Relaxed surfaces of BaTcO3 (P63/mmc)

Miller indices refer to the conventional cell with roughly a = 5.7 Å, c = 9.5 Å. A slab's termination, or an adsorbate's site, needn't be the most stable one. Unless it was free, the lattice is the bulk crystal's, which may come from another functional.

A (10-10) slab (12 Ba, 36 O and 12 Tc atoms), relaxed in r2SCAN:
60
Lattice="5.7975 0 0 0 9.4965 0 0 0 30.8622" pbc="T T F"
Ba 0 5.037 8.145
O 2.899 4.561 8.16
O 1.537 7.042 8.86
O 4.26 7.042 8.86
O 0 2.488 9.634
Tc 2.899 5.799 9.608
Ba 2.899 2.413 9.713
Tc 2.899 8.291 9.67
O 1.492 0.034 10.299
O 4.306 0.034 10.299
O 1.434 4.77 10.548
O 4.363 4.77 10.548
Tc 0 1.086 11.109
Ba 0 7.171 11.246
O 2.899 7.213 11.233
Tc 0 3.621 11.311
O 1.367 2.308 11.999
O 4.431 2.308 11.999
O 0 9.446 12.805
Ba 2.899 0.062 12.898
O 0 4.666 13.026
Ba 2.899 4.78 12.989
O 1.357 7.087 13.81
O 4.44 7.087 13.81
Tc 0 8.392 14.535
Ba 0 2.368 14.59
Tc 0 5.851 14.638
O 2.899 2.441 14.706
O 1.448 0.028 15.34
O 4.349 0.028 15.34
O 1.451 4.777 15.522
O 4.347 4.777 15.522
Tc 2.899 1.103 16.224
O 0 7.189 16.156
Tc 2.899 3.644 16.327
Ba 2.899 7.117 16.273
O 1.541 2.339 17.052
O 4.256 2.339 17.052
O 2.899 9.414 17.836
Ba 0 0.032 17.873
Ba 0 4.81 17.964
O 2.899 4.698 18.057
O 1.532 7.056 18.864
O 4.265 7.056 18.864
Ba 2.899 2.422 19.617
O 0 2.465 19.629
Tc 2.899 8.369 19.552
Tc 2.899 5.834 19.753
O 1.464 0.022 20.315
O 4.333 0.022 20.315
O 1.407 4.782 20.563
O 4.391 4.782 20.563
Ba 0 7.161 21.15
Tc 0 3.543 21.192
O 2.899 7.236 21.229
Tc 0 1.051 21.255
O 1.361 2.294 22.003
O 4.436 2.294 22.003
Ba 2.899 0.289 22.717
O 0 9.309 22.702

A (10-10) slab (12 Ba, 36 O and 12 Tc atoms), relaxed in r2SCAN with the first 20 atoms held:
60
Lattice="5.7975 0 0 0 9.4965 0 0 0 29.9737" pbc="T T F"
O 0 0 12.921
Ba 2.899 0 12.921
O 0 4.748 12.921
Ba 2.899 4.748 12.921
O 1.36 7.122 13.809
O 4.438 7.122 13.809
Ba 0 2.374 14.594
Tc 0 5.856 14.594
Tc 0 8.389 14.594
O 2.899 2.374 14.698
O 1.449 0 15.431
O 4.348 0 15.431
O 1.449 4.748 15.431
O 4.348 4.748 15.431
O 0 7.122 16.164
Tc 2.899 1.107 16.268
Tc 2.899 3.641 16.268
Ba 2.899 7.122 16.268
O 1.539 2.374 17.053
O 4.258 2.374 17.053
O 2.899 0.148 8.078
O 2.899 4.6 8.078
Ba 0 4.989 8.127
Ba 0 9.256 8.127
O 1.486 7.122 8.758
O 4.312 7.122 8.758
Tc 2.899 5.863 9.542
Tc 2.899 8.382 9.542
O 0 2.374 9.603
Ba 2.899 2.374 9.608
O 1.422 4.783 10.429
O 4.376 4.783 10.429
O 1.422 9.462 10.429
O 4.376 9.462 10.429
Tc 0 1.112 11.244
Tc 0 3.636 11.244
O 2.899 7.122 11.167
Ba 0 7.122 11.328
O 1.369 2.374 12.019
O 4.429 2.374 12.019
Ba 0 4.806 17.876
O 2.899 4.75 17.94
Ba 0 9.44 17.876
O 2.899 9.495 17.94
O 1.528 7.123 18.848
O 4.27 7.123 18.848
O 0 2.375 19.598
Ba 2.899 2.375 19.703
Tc 2.899 5.848 19.653
Tc 2.899 8.398 19.652
O 1.398 4.807 20.424
O 4.399 4.807 20.424
O 1.398 9.439 20.424
O 4.399 9.439 20.424
Tc 0 1.159 21.115
Tc 0 3.59 21.115
Ba 0 7.123 21.087
O 2.899 7.123 21.173
O 1.323 2.375 21.893
O 4.474 2.375 21.893

A (10-12) slab (12 Ba, 36 O and 12 Tc atoms), relaxed in r2SCAN:
60
Lattice="5.7975 0 0 0 13.8208 0 0 0 26.1495" pbc="T T F"
O 0.076 5.025 7.569
Tc 0.057 6.703 8.046
O 4.122 12.026 8.182
O 1.444 7.933 8.523
O 4.421 7.884 8.497
O 5.767 0.369 9.106
Ba 2.976 0.455 9.097
Tc 5.561 12.144 9.335
Ba 2.892 10.107 9.583
O 3.062 3.21 9.67
O 5.752 10.203 9.665
Ba 0.071 3.411 9.785
O 0.056 6.179 10.005
Tc 0.02 8.222 9.963
Ba 2.946 6.096 10.204
O 1.483 12.495 10.568
O 4.537 12.48 10.916
Tc 0.164 0.084 11.103
O 1.591 1.442 11.295
O 4.35 8.286 11.332
O 4.49 1.457 11.421
O 1.458 8.331 11.376
Tc 3.015 2.827 11.573
O 1.607 4.257 11.914
O 4.352 4.294 11.98
O 2.95 10.492 12.501
Ba 0.099 10.588 12.495
Tc 2.94 8.509 12.732
Ba 0.04 6.526 13.074
O 2.919 6.526 13.074
O 0.277 13.435 13.075
Ba 3.025 13.437 13.075
Tc 2.94 4.543 13.418
O 2.949 2.56 13.649
Ba 0.099 2.464 13.654
O 1.607 8.794 14.236
O 4.352 8.756 14.17
Tc 3.015 10.224 14.577
O 4.49 11.594 14.73
O 1.458 4.721 14.773
O 4.35 4.767 14.818
O 1.591 11.608 14.855
Tc 0.164 12.966 15.047
O 4.537 0.571 15.233
O 1.483 0.556 15.581
Ba 2.947 6.956 15.945
O 0.056 6.872 16.145
Tc 0.02 4.829 16.186
Ba 0.071 9.64 16.365
O 5.752 2.848 16.484
O 3.061 9.84 16.48
Ba 2.893 2.945 16.566
Tc 5.562 0.908 16.814
O 5.768 12.682 17.044
Ba 2.976 12.597 17.052
O 1.445 5.117 17.626
O 4.422 5.167 17.654
O 4.122 1.026 17.968
Tc 0.059 6.348 18.105
O 0.081 8.025 18.582

A (20-21) slab (20 Ba, 60 O and 20 Tc atoms), relaxed in r2SCAN with the first 34 atoms held:
100
Lattice="5.7975 0 0 2.8987 19.6453 0 0 0 28.3395" pbc="T T F"
Tc 5.797 11.846 12.269
O 4.438 10.42 12.704
O 7.157 10.42 12.704
Ba 5.797 0.584 12.754
O 2.899 0.558 12.854
Ba 2.899 7.898 12.956
O 5.797 7.898 12.956
O 4.348 17.721 12.956
O 7.247 17.721 12.956
O 2.899 15.238 13.058
O 1.36 5.376 13.209
O 4.438 5.376 13.209
Ba 5.797 15.211 13.159
Tc 5.797 3.95 13.644
Tc 5.797 18.577 14.048
O 1.449 2.666 14.17
O 4.348 2.666 14.17
Ba 2.899 12.488 14.17
O 5.797 12.488 14.17
Tc 5.797 6.4 14.291
Tc 2.899 1.381 14.696
O 4.438 19.601 15.131
O 7.157 19.601 15.131
Ba 5.797 9.765 15.181
O 2.899 9.739 15.281
O 1.449 7.256 15.383
O 4.348 7.256 15.383
Ba 2.899 17.079 15.383
O 5.797 17.079 15.383
O 5.797 4.774 15.485
Ba 2.899 4.747 15.586
O 4.438 14.557 15.636
O 7.157 14.557 15.636
Tc 5.797 13.131 16.071
O 5.683 1.724 7.981
Ba 2.895 1.775 8.048
Ba 5.803 8.752 8.192
O 2.901 9.25 8.316
O 1.547 6.661 8.424
O 4.269 6.666 8.43
O 6.931 19.083 8.373
Tc 2.919 5.269 8.925
O 1.529 3.875 9.222
Tc 5.499 0.172 9.277
O 4.318 3.907 9.264
Tc 2.9 7.721 9.437
O 2.89 13.564 9.438
Ba 5.801 13.97 9.561
Tc 5.843 2.666 9.742
O 1.373 1.189 10.147
O 4.431 1.328 10.365
Ba 2.9 11.038 10.374
O 5.798 11.041 10.367
O 1.422 8.508 10.559
O 4.375 8.508 10.563
Ba 5.746 18.251 10.601
O 2.833 18.362 10.558
O 2.892 5.956 10.694
Ba 5.804 5.958 10.726
O 4.294 15.825 10.761
O 7.277 15.806 10.787
Tc 2.896 14.403 11.162
Tc 5.797 9.401 11.626
O 5.858 3.325 11.706
Ba 2.9 3.295 11.771
O 7.227 13.145 11.762
O 4.377 13.154 11.754
Tc 2.889 16.825 11.844
Tc 2.889 8.156 16.495
O 2.961 2.026 16.635
Ba 5.798 2.108 16.554
O 4.368 11.829 16.577
O 7.237 11.838 16.569
Tc 5.797 15.572 16.768
Tc 2.896 10.571 17.175
O 1.478 9.179 17.551
O 4.295 9.159 17.578
O 2.898 19 17.616
Ba 5.746 6.742 17.74
Ba 5.805 18.959 17.702
O 2.829 6.638 17.783
O 4.304 16.402 17.787
O 7.288 16.405 17.792
Ba 2.898 13.906 17.867
O 5.798 13.891 17.933
O 1.529 4.052 17.962
O 4.278 4.192 18.186
Tc 2.946 2.714 18.586
Ba 5.802 11.038 18.793
Tc 2.899 17.419 18.752
O 2.89 11.437 18.89
O 1.426 1.496 19.062
O 4.433 1.533 19.106
Tc 2.602 5.192 19.064
Tc 0.024 0.142 19.395
O 4.232 18.396 19.812
O 7.385 18.409 19.818
O 1.137 5.927 19.971
Ba 5.792 3.615 20.312
O 2.792 3.647 20.356

A (11-20) slab (16 Ba, 48 O and 16 Tc atoms), relaxed in r2SCAN:
80
Lattice="9.4965 0 0 0 10.0415 0 0 0 27.3949" pbc="T T F"
O 7.108 0.84 8.097
O 2.36 9.202 8.097
O 4.562 2.608 8.252
O 9.31 7.434 8.252
Ba 2.45 1.515 9.349
Tc 5.808 1.694 9.312
Tc 1.06 8.347 9.312
Ba 7.198 8.527 9.349
O 0 0.008 9.435
Tc 8.297 1.604 9.448
O 7.154 3.26 9.354
Ba 4.71 4.866 9.448
Ba 9.458 5.176 9.448
O 2.406 6.781 9.354
Tc 3.549 8.437 9.448
O 4.748 10.034 9.435
O 0.071 2.546 10.694
O 4.819 7.496 10.694
O 7.189 0.867 10.8
O 2.416 4.094 10.814
O 7.165 5.947 10.814
O 2.441 9.174 10.8
O 4.814 2.499 10.929
O 0.066 7.543 10.929
O 2.379 1.766 12.236
Tc 1.123 3.345 12.186
O 0.005 5.023 12.212
O 4.753 5.018 12.212
Tc 5.871 6.697 12.186
O 7.127 8.275 12.236
Ba 4.817 0.02 12.279
Tc 3.638 3.332 12.275
Ba 7.13 3.344 12.262
Ba 2.382 6.697 12.262
Tc 8.386 6.71 12.275
Ba 0.069 10.022 12.279
O 9.468 2.495 13.622
O 2.333 4.138 13.597
O 7.081 5.904 13.597
O 4.719 7.546 13.622
O 7.081 0.883 13.798
O 4.719 2.525 13.773
O 9.468 7.516 13.773
O 2.333 9.159 13.798
Ba 2.382 1.677 15.133
Tc 8.386 1.689 15.12
Ba 0.069 5.001 15.116
Ba 4.817 5.04 15.116
Tc 3.638 8.353 15.12
Ba 7.13 8.365 15.133
O 0.005 0.003 15.183
Tc 5.871 1.676 15.209
O 7.127 3.255 15.159
O 2.379 6.787 15.159
Tc 1.123 8.366 15.209
O 4.753 10.039 15.183
O 0.066 2.522 16.466
O 4.814 7.52 16.466
O 7.165 0.926 16.581
O 2.441 4.154 16.594
O 7.189 5.888 16.594
O 2.416 9.115 16.581
O 4.819 2.475 16.701
O 0.071 7.567 16.701
Ba 9.458 0.155 17.947
Tc 3.549 3.416 17.947
Tc 8.297 6.625 17.947
Ba 4.71 9.887 17.947
O 2.406 1.76 18.041
Ba 7.198 3.506 18.046
O 0 5.029 17.96
O 4.748 5.013 17.96
Ba 2.45 6.536 18.046
O 7.154 8.281 18.041
Tc 1.06 3.326 18.083
Tc 5.808 6.715 18.083
O 9.31 2.413 19.143
O 4.562 7.629 19.143
O 2.36 4.181 19.298
O 7.108 5.86 19.298
